Relaxed structures from a DFT study of the aqueous equilibrium [Ta(OH)3(H2O)3]²⁺ ⇌ [Ta(OH)4(H2O)2]⁺ + H⁺

They can include metastable forms and fragments. Learned potentials proposed many of the starting structures.

A dissolved species (9 H, 6 O and 1 Ta atoms, charge +2, singlet), relaxed in B3LYP-D4 in a continuum of water:
16
pbc="F F F"
Ta 0.114 -0.614 -0.299
O -1.126 1.147 -0.646
O 1.509 0.99 0.23
O 0.919 -0.502 -1.989
O -0.521 -0.165 1.746
O -1.478 -1.539 -0.695
O 1.1 -1.991 0.45
H -0.851 2.046 -0.393
H -2.097 1.103 -0.59
H 1.927 1.53 -0.464
H 1.385 1.554 1.014
H 0.885 0.101 -2.747
H 0.028 -0.445 2.5
H -0.956 0.672 1.986
H -2.222 -1.321 -1.279
H 1.385 -2.564 1.176

A dissolved species (11 H, 7 O and 1 Ta atoms, charge +2, singlet), relaxed in B3LYP-D4 in a continuum of water:
19
pbc="F F F"
Ta -0.237 0.383 0.001
O 0.986 -0.984 1.38
O -1.67 -0.429 0.944
O -0.163 -1.687 -0.981
O 1.442 0.537 -0.86
O -1.312 0.322 -1.907
O 0.496 1.429 1.784
O -0.992 2.134 -0.155
H 1.787 -1.37 0.985
H 0.495 -1.722 1.781
H -1.863 -1.308 1.304
H -0.614 -2.401 -0.498
H 0.727 -2.018 -1.193
H 2.215 -0.007 -1.073
H -1.111 -0.377 -2.553
H -1.471 1.158 -2.379
H 1.261 1.07 2.266
H 0.566 2.398 1.753
H -0.541 2.871 -0.598

A dissolved species (9 H, 6 O and 1 Ta atoms, charge +2, singlet), relaxed in B3LYP-D4 in a continuum of water:
16
pbc="F F F"
Ta 0.12 -0.214 -0.673
O 1.375 -0.237 1.113
O -0.392 1.722 0.197
O 1.583 0.54 -1.572
O -1.34 -0.81 0.845
O 0.438 -2.037 -0.954
O -1.251 0.095 -1.912
H -1.665 -0.203 1.533
H -1.256 2.129 0.009
H 0.903 -2.76 -0.504
H 1.022 -0.343 2.014
H -1.319 -1.708 1.221
H -0.113 1.999 1.087
H 2.163 0.334 1.163
H 1.951 1.435 -1.651
H -2.22 0.058 -1.916

A dissolved species (11 H, 7 O and 1 Ta atoms, charge +2, singlet), relaxed in B3LYP-D4 in a continuum of water:
19
pbc="F F F"
Ta 0.163 -0.496 -0.359
O -1.127 -1.919 -0.062
O -0.897 0.726 1.285
O -1.615 0.107 -1.539
O 1.837 0.515 0.688
O 0.519 1.554 -1.217
O 1.033 -1.137 -1.724
O 1.132 -1.812 1.132
H -1.735 -1.843 0.692
H -1.857 0.876 1.251
H -0.502 1.521 1.681
H -2.433 -0.376 -1.334
H -1.85 1.026 -1.749
H 1.879 0.527 1.661
H 2.048 1.41 0.371
H -0.012 2.306 -0.899
H 0.555 1.62 -2.188
H 0.76 -2.71 1.146
H 2.102 -1.894 1.162

A dissolved species with 12 outer waters (33 H, 18 O and 1 Ta atoms, charge +2, singlet), relaxed in B3LYP-D4 in a continuum of water:
52
pbc="F F F"
Ta -0.523 -0.956 -0.9
O -1.65 0.892 -1.227
O 0.886 0.501 -0.113
O 0.402 -0.668 -2.547
O -1.321 -0.689 1.074
O -2.039 -1.865 -1.494
O 0.493 -2.373 -0.219
H -1.39 1.715 -0.747
H -2.646 0.852 -1.172
H 1.119 1.271 -0.702
H 0.776 0.891 0.794
H 0.397 0.152 -3.125
H -0.75 -0.945 1.871
H -1.912 0.077 1.324
H -3.046 -1.873 -1.527
H 1.236 -2.416 0.467
O 3.168 -1.099 -2.245
H 3.591 -0.569 -2.937
H 2.203 -0.949 -2.364
O 3.519 -4.662 2.299
H 4.213 -4.958 1.689
H 3.953 -4.638 3.167
O 0.609 1.886 2.173
H 0.13 1.488 2.917
H 1.434 2.231 2.549
O 2.341 -2.288 1.599
H 2.81 -3.122 1.844
H 3.015 -1.676 1.199
O 0.196 -1.443 3.05
H 1.05 -1.702 2.621
H 0.421 -0.739 3.678
O 4.044 -0.615 0.306
H 3.731 -0.726 -0.628
H 3.838 0.305 0.53
O -4.27 0.862 -0.711
H -4.051 1.08 0.225
H -4.817 1.592 -1.039
O 0.536 1.577 -3.933
H 0.714 2.149 -3.15
H -0.307 1.889 -4.296
O -2.923 1.381 1.61
H -3.165 1.592 2.525
H -2.378 2.131 1.287
O -4.638 -1.712 -1.536
H -4.68 -0.795 -1.172
H -5.07 -2.276 -0.876
O 1.14 2.753 -1.524
H 0.412 3.144 -0.995
H 1.9 3.345 -1.416
O -1.022 3.09 0.323
H -1.278 4.02 0.415
H -0.402 2.882 1.06

A dissolved species with 12 outer waters (33 H, 18 O and 1 Ta atoms, charge +2, singlet), relaxed in B3LYP-D4 in a continuum of water:
52
pbc="F F F"
Ta 0.378 -1.713 -0.587
O -0.932 -0.039 -0.829
O 1.779 -0.121 -0.2
O 0.946 -1.565 -2.38
O -0.079 -1.277 1.481
O -1.193 -2.78 -0.787
O 1.538 -3.036 0.056
H -0.694 0.842 -1.242
H -1.918 -0.071 -0.623
H 2.4 0.252 -0.899
H 1.745 0.49 0.588
H 1.008 -0.776 -2.985
H 0.663 -1.348 2.145
H -0.567 -0.438 1.72
H -1.955 -2.572 -1.4
H 2.281 -3.11 0.733
O 1.185 0.705 -3.763
H 0.578 1.33 -3.296
H 1.04 0.821 -4.714
O -3.125 -2.38 1.326
H -2.381 -2.637 0.742
H -2.71 -2.205 2.184
O 1.986 -1.081 3.162
H 1.829 -1.116 4.118
H 2.051 -0.126 2.928
O 3.359 0.759 -2.096
H 2.709 0.854 -2.831
H 3.75 1.637 -1.975
O -3.257 2.265 1.112
H -3.074 3.034 0.549
H -3.931 2.567 1.742
O 1.63 3.518 -0.645
H 2.326 2.849 -0.534
H 1.353 3.729 0.261
O -1.098 1.035 2.321
H -1.348 0.977 3.256
H -1.845 1.505 1.877
O 1.61 1.376 1.996
H 0.639 1.477 2.137
H 1.996 2.263 2.045
O -3.306 -2.098 -2.281
H -3.54 -1.286 -1.787
H -3.069 -1.793 -3.17
O -3.474 -0.146 -0.241
H -3.461 -0.857 0.446
H -3.577 0.706 0.238
O -0.283 2.207 -2.031
H 0.372 2.747 -1.513
H -1.009 2.805 -2.266
O 3.385 -3.074 1.904
H 4.253 -2.79 1.58
H 3.034 -2.313 2.425

A dissolved species with 12 outer waters (33 H, 18 O and 1 Ta atoms, charge +2, singlet), relaxed in B3LYP-D4 in a continuum of water:
52
pbc="F F F"
Ta 0.94 -1.274 -1.087
O -1.082 -0.484 -1.593
O 0.911 0.642 -0.039
O 1.653 -0.382 -2.566
O -0.087 -1.806 0.741
O 0.317 -2.855 -1.901
O 2.521 -1.845 -0.27
H -1.314 0.367 -1.186
H -1.886 -1.08 -1.45
H 1.176 1.477 -0.54
H 1.35 0.691 0.866
H 1.508 0.473 -3.092
H 0.428 -1.812 1.603
H -1.013 -1.508 0.971
H -0.459 -3.468 -1.727
H 2.841 -2.41 0.5
O 1.308 -1.696 2.984
H 1.572 -0.742 2.93
H 0.837 -1.808 3.824
O 1.907 0.868 2.389
H 2.812 1.204 2.47
H 1.311 1.549 2.806
O 0.036 2.551 3.354
H 0.234 3.495 3.248
H -0.62 2.344 2.651
O 3.219 -3.25 1.819
H 4.116 -3.066 2.138
H 2.614 -2.763 2.429
O -1.828 -4.317 -1.463
H -2.424 -3.571 -1.216
H -1.773 -4.878 -0.673
O -1.513 1.606 1.244
H -2 2.212 0.664
H -0.72 1.34 0.734
O 1.458 2.91 -1.231
H 0.923 3.564 -0.709
H 2.381 3.191 -1.138
O -3.152 -1.959 -0.975
H -4.015 -1.738 -1.358
H -3.159 -1.628 -0.044
O -2.508 -0.924 1.431
H -2.296 0.043 1.438
H -2.797 -1.153 2.327
O 1.132 1.846 -3.78
H 1.13 2.392 -2.963
H 0.186 1.648 -3.978
O -0.027 4.566 0.319
H -0.476 3.997 0.965
H -0.744 5.031 -0.14
O -1.386 0.801 -4.208
H -2.186 1.342 -4.124
H -1.358 0.267 -3.391

A dissolved species with 12 outer waters (33 H, 18 O and 1 Ta atoms, charge +2, singlet), relaxed in B3LYP-D4 in a continuum of water:
52
pbc="F F F"
Ta -0.755 -1.676 -1.491
O -2.002 0.068 -1.899
O 0.409 -0.189 -0.556
O 0.209 -1.352 -3.058
O -1.741 -1.496 0.426
O -2.191 -2.724 -2.174
O 0.293 -3.042 -0.709
H -1.718 0.944 -1.517
H -2.985 -0.013 -1.714
H 1.178 0.264 -1.03
H 0.282 0.208 0.356
H 0.827 -0.774 -3.577
H -1.179 -1.717 1.234
H -2.222 -0.648 0.652
H -3.092 -2.917 -1.877
H 1.057 -2.899 -0.069
O 2.138 -2.539 1.109
H 2.63 -1.714 0.895
H 1.438 -2.269 1.748
O 1.234 3.186 -0.48
H 1.719 2.955 0.346
H 1.391 4.131 -0.624
O -2.974 0.812 0.989
H -3.064 1.075 1.917
H -2.42 1.501 0.553
O -0.144 -1.782 2.492
H -0.005 -0.809 2.537
H -0.478 -2.075 3.374
O -1.421 2.4 -0.684
H -0.478 2.679 -0.575
H -1.876 3.163 -1.072
O 3.575 -0.162 0.493
H 3.324 0.17 -0.398
H 4.533 -0.305 0.458
O 2.386 1.017 -1.713
H 2.297 0.879 -2.682
H 2.09 1.933 -1.508
O -4.518 -0.102 -1.114
H -5.141 0.528 -1.507
H -4.259 0.287 -0.25
O 0.198 0.843 1.87
H -0.536 1.47 1.961
H 1.03 1.373 1.958
O 2.569 2.101 1.694
H 3.081 1.324 1.36
H 3.094 2.499 2.404
O -1.057 -2.726 4.902
H -2.016 -2.633 5.016
H -0.676 -2.282 5.676
O 1.895 0.276 -4.34
H 1.468 0.901 -4.949
H 2.603 -0.142 -4.857

A dissolved species with 12 outer waters (35 H, 19 O and 1 Ta atoms, charge +2, singlet), relaxed in B3LYP-D4 in a continuum of water:
55
pbc="F F F"
Ta -1.283 0.623 -0.398
O -0.514 -0.419 1.373
O -2.902 -0.228 -0.004
O -0.705 -1.409 -1.09
O 0.601 0.958 -0.992
O -1.67 0.393 -2.565
O -0.872 2.053 1.161
O -2.174 2.242 -0.991
H -0.239 -1.379 1.346
H 0.131 0.038 1.977
H -3.446 -1.067 0.076
H -1.3 -2.209 -1.049
H 0.237 -1.722 -1.035
H 1.044 0.399 -1.649
H -1.225 -0.391 -2.928
H -1.403 1.192 -3.123
H -0.15 1.88 1.836
H -0.778 3.006 0.86
H -1.926 3.144 -0.72
O -0.945 2.512 -3.94
H -0.27 2.954 -3.371
H -0.487 2.304 -4.769
O 1.065 1.219 2.698
H 1.866 1.363 2.143
H 1.286 1.378 3.65
O 0.815 3.502 -2.03
H 1.727 3.738 -2.255
H 0.857 2.599 -1.631
O 3.94 -0.844 -0.385
H 3.614 0.023 -0.041
H 4.435 -0.628 -1.19
O 1.548 1.618 5.34
H 2.22 1.025 5.712
H 1.863 2.51 5.558
O 2.774 1.445 0.594
H 3.175 2.299 0.371
H 1.967 1.371 0.025
O -1.046 -5.108 0.893
H -0.441 -4.383 1.185
H -0.463 -5.833 0.62
O 1.775 -2.381 -0.819
H 2.028 -3.093 -1.427
H 2.583 -1.808 -0.707
O -0.714 4.41 0.026
H -0.037 4.317 -0.688
H -0.597 5.278 0.439
O -2.177 -3.636 -1.045
H -2.237 -4.096 -1.896
H -1.762 -4.278 -0.405
O -4.313 -2.43 0.1
H -3.624 -3.009 -0.311
H -4.441 -2.775 0.997
O 0.471 -2.9 1.487
H 1.036 -2.945 2.274
H 1.086 -2.823 0.713

A dissolved species with 12 outer waters (35 H, 19 O and 1 Ta atoms, charge +2, singlet), relaxed in B3LYP-D4 in a continuum of water:
55
pbc="F F F"
Ta 1.003 1.852 0.15
O 1.673 0.185 1.461
O -0.706 1.475 1.031
O 0.554 -0.018 -0.964
O 2.693 1.591 -0.699
O -0.035 2.359 -1.689
O 1.899 2.619 1.965
O 0.911 3.811 0.125
H 2.493 -0.251 1.12
H 0.986 -0.541 1.582
H -1.13 0.604 1.068
H -0.376 -0.388 -0.871
H 1.123 -0.81 -0.8
H 3.215 0.758 -0.713
H 0.078 1.751 -2.478
H -1.029 2.47 -1.531
H 1.839 2.179 2.886
H 1.794 3.579 2.07
H 0.577 4.195 -0.7
O -3.802 0.168 -1.667
H -4.677 0.046 -1.263
H -3.949 0.046 -2.62
O -0.512 -3.279 -2.147
H -0.796 -4.205 -2.172
H -0.392 -3.008 -3.092
O -0.154 -2.473 -4.735
H 0.633 -1.914 -4.839
H -0.887 -1.913 -5.037
O 3.727 -0.867 -0.016
H 4.599 -1.213 0.227
H 3.196 -1.629 -0.333
O -1.449 -1.407 4.114
H -2.374 -1.7 4.134
H -1.041 -1.812 4.896
O -2.537 2.555 -0.959
H -2.236 2.337 -0.056
H -3.028 1.751 -1.248
O 1.599 -2.529 -0.531
H 0.926 -2.9 -1.15
H 1.177 -2.574 0.347
O 0.35 0.729 -3.752
H -0.436 0.568 -4.298
H 0.432 -0.062 -3.191
O 1.645 1.665 4.341
H 0.666 1.486 4.302
H 2.064 0.798 4.459
O -0.121 -1.754 1.698
H -0.806 -1.644 1.006
H -0.597 -1.708 2.559
O -1.694 -1.312 -0.628
H -1.467 -2.069 -1.217
H -2.494 -0.876 -1
O -0.991 1.359 3.911
H -0.926 1.515 2.947
H -1.209 0.404 3.994

A dissolved species with 12 outer waters (35 H, 19 O and 1 Ta atoms, charge +2, singlet), relaxed in B3LYP-D4 in a continuum of water:
55
pbc="F F F"
Ta 0.57 1.53 0.058
O 2.017 0.773 1.638
O -0.748 0.934 1.322
O 0.868 -0.597 -0.299
O 2.166 1.631 -0.973
O -0.723 0.924 -1.607
O 1.214 3.127 1.445
O -0.223 3.201 -0.548
H 2.529 -0.058 1.439
H 1.639 0.662 2.525
H -0.889 0.206 1.975
H 0.268 -1.286 0.094
H 1.199 -0.932 -1.188
H 2.913 0.985 -1.114
H -1.18 0.033 -1.512
H -1.465 1.561 -1.802
H 1.198 2.958 2.438
H 0.672 3.916 1.274
H -1.096 3.267 -0.981
O 0.674 0.556 -4.067
H 0.031 0.33 -4.756
H 0.135 0.789 -3.283
O -2.741 2.654 -1.647
H -3.336 2.805 -2.397
H -3.233 2.107 -0.99
O 1.022 -4.014 -3.187
H 0.093 -4.165 -2.95
H 1.513 -4.675 -2.673
O -2.21 -1.23 -1.259
H -2.482 -1.774 -2.014
H -1.789 -1.838 -0.606
O 4.018 -0.268 -1.39
H 3.998 -0.694 -0.507
H 3.383 -0.8 -1.919
O -1.482 -1.098 2.943
H -1.198 -1.263 3.855
H -2.465 -0.952 2.965
O -4.121 -0.612 2.605
H -4.553 -0.023 3.242
H -3.988 -0.063 1.794
O 1.824 -1.445 -2.599
H 1.538 -2.361 -2.831
H 1.427 -0.835 -3.267
O 3.581 -1.359 1.174
H 3.153 -2.23 1.152
H 4.307 -1.446 1.812
O -3.386 0.794 0.321
H -2.495 0.981 0.694
H -3.204 0.037 -0.277
O -0.781 -2.436 0.714
H -1.039 -2.103 1.61
H -0.479 -3.349 0.823
O 1.108 2.72 4.04
H 0.359 2.153 4.287
H 1.889 2.274 4.406

A dissolved species with 12 outer waters (35 H, 19 O and 1 Ta atoms, charge +2, singlet), relaxed in B3LYP-D4 in a continuum of water:
55
pbc="F F F"
Ta -1.1 0.923 0.122
O -0.391 -0.35 1.793
O -2.78 0.745 1.025
O -1.65 -1.145 -0.475
O 0.656 0.434 -0.624
O -1.783 0.895 -1.932
O 0.004 2.128 1.537
O -1.411 2.794 -0.332
H 0.384 -0.936 1.567
H -0.997 -0.856 2.391
H -3.207 -0.103 1.288
H -2.301 -1.586 0.14
H -0.933 -1.8 -0.704
H 1.252 -0.224 -0.199
H -1.842 -0.007 -2.29
H -1.277 1.483 -2.606
H 0.745 1.666 2.026
H 0.42 2.955 1.137
H -2.029 3.009 -1.046
O 1.679 -1.648 0.806
H 1.373 -2.33 0.172
H 2.519 -1.953 1.227
O -1.851 -1.828 3.546
H -1.336 -2.572 3.897
H -2.18 -1.353 4.326
O -5.685 -3.441 1.078
H -5.561 -4.184 0.466
H -6.448 -2.959 0.722
O 4.146 2.477 -3.044
H 4.267 1.634 -3.509
H 4.887 2.518 -2.418
O 4.004 -2.389 2.031
H 4.745 -1.802 1.811
H 3.939 -2.346 2.998
O 2.117 1.057 2.788
H 2.361 0.227 2.347
H 2.886 1.637 2.665
O 1.266 4.165 0.412
H 1.512 3.727 -0.442
H 2.106 4.341 0.862
O 0.289 -2.834 -1.248
H 0.556 -2.304 -2.041
H 0.025 -3.707 -1.575
O -3.439 -1.89 1.316
H -3.017 -2.087 2.179
H -4.248 -2.449 1.231
O -0.469 2.43 -3.512
H -0.202 1.999 -4.338
H 0.373 2.581 -3.005
O 1.668 2.69 -1.86
H 1.458 1.838 -1.411
H 2.564 2.583 -2.258
O 0.933 -0.887 -3.057
H 0.224 -0.686 -3.686
H 0.779 -0.279 -2.299
